Relaxed crystal structures

Lu2O3 (Ia-3), relaxed in r2SCAN+rVV10:
{"group": "Ia-3", "cell": {"a": 10.328}, "sites": [["Lu", "8a", 0, 0, 0], ["Lu", "24d", 0.2831, 0, 0.25], ["O", "48e", 0.0974, 0.1419, 0.6298]]}

LuGaO3 (P63cm), relaxed in r2SCAN+rVV10:
{"group": "P6_3cm", "cell": {"a": 5.912, "c": 11.6}, "sites": [["Lu", "2a", 0, 0, 0], ["Lu", "4b", "1/3", "2/3", 0.043], ["Ga", "6c", 0.3342, 0, 0.2754], ["O", "2a", 0, 0, 0.2991], ["O", "4b", "1/3", "2/3", 0.2553], ["O", "6c", 0.304, 0, 0.1123], ["O", "6c", 0.3623, 0, 0.4372]]}

LuInO3 (P63cm), relaxed in r2SCAN+rVV10:
{"group": "P6_3cm", "cell": {"a": 6.181, "c": 12.164}, "sites": [["Lu", "2a", 0, 0, 0], ["Lu", "4b", "1/3", "2/3", 0.0362], ["In", "6c", 0.3333, 0, 0.2702], ["O", "2a", 0, 0, 0.307], ["O", "4b", "1/3", "2/3", 0.237], ["O", "6c", 0.3022, 0, 0.0974], ["O", "6c", 0.3676, 0, 0.4404]]}

NdLuO3 (Pnma), relaxed in r2SCAN+rVV10:
{"group": "Pnma", "cell": {"a": 5.971, "b": 8.274, "c": 5.706}, "sites": [["Nd", "4c", 0.0575, 0.25, 0.4816], ["Lu", "4a", 0, 0, 0], ["O", "4c", 0.4431, 0.25, 0.629], ["O", "8d", 0.1948, 0.568, 0.6918]]}

LuInO3 (Ibca), relaxed in r2SCAN+rVV10:
{"group": "Ibca", "cell": {"a": 10.225, "b": 10.242, "c": 10.256}, "sites": [["In", "8a", 0, 0, 0], ["In", "8c", 0.2835, 0, 0.25], ["Lu", "8d", 0.25, 0.284, 0], ["Lu", "8e", 0, 0.25, 0.2823], ["O", "16f", 0.095, 0.1398, 0.6282], ["O", "16f", 0.6314, 0.0963, 0.1431], ["O", "16f", 0.1415, 0.6287, 0.0971]]}

LuScO3 (Ibca), relaxed in r2SCAN+rVV10:
{"group": "Ibca", "cell": {"a": 10.045, "b": 10.107, "c": 10.07}, "sites": [["Sc", "8a", 0, 0, 0], ["Sc", "8c", 0.2864, 0, 0.25], ["Lu", "8d", 0.25, 0.2859, 0], ["Lu", "8e", 0, 0.25, 0.2835], ["O", "16f", 0.0935, 0.1353, 0.6286], ["O", "16f", 0.6324, 0.0908, 0.1421], ["O", "16f", 0.1412, 0.6261, 0.0979]]}
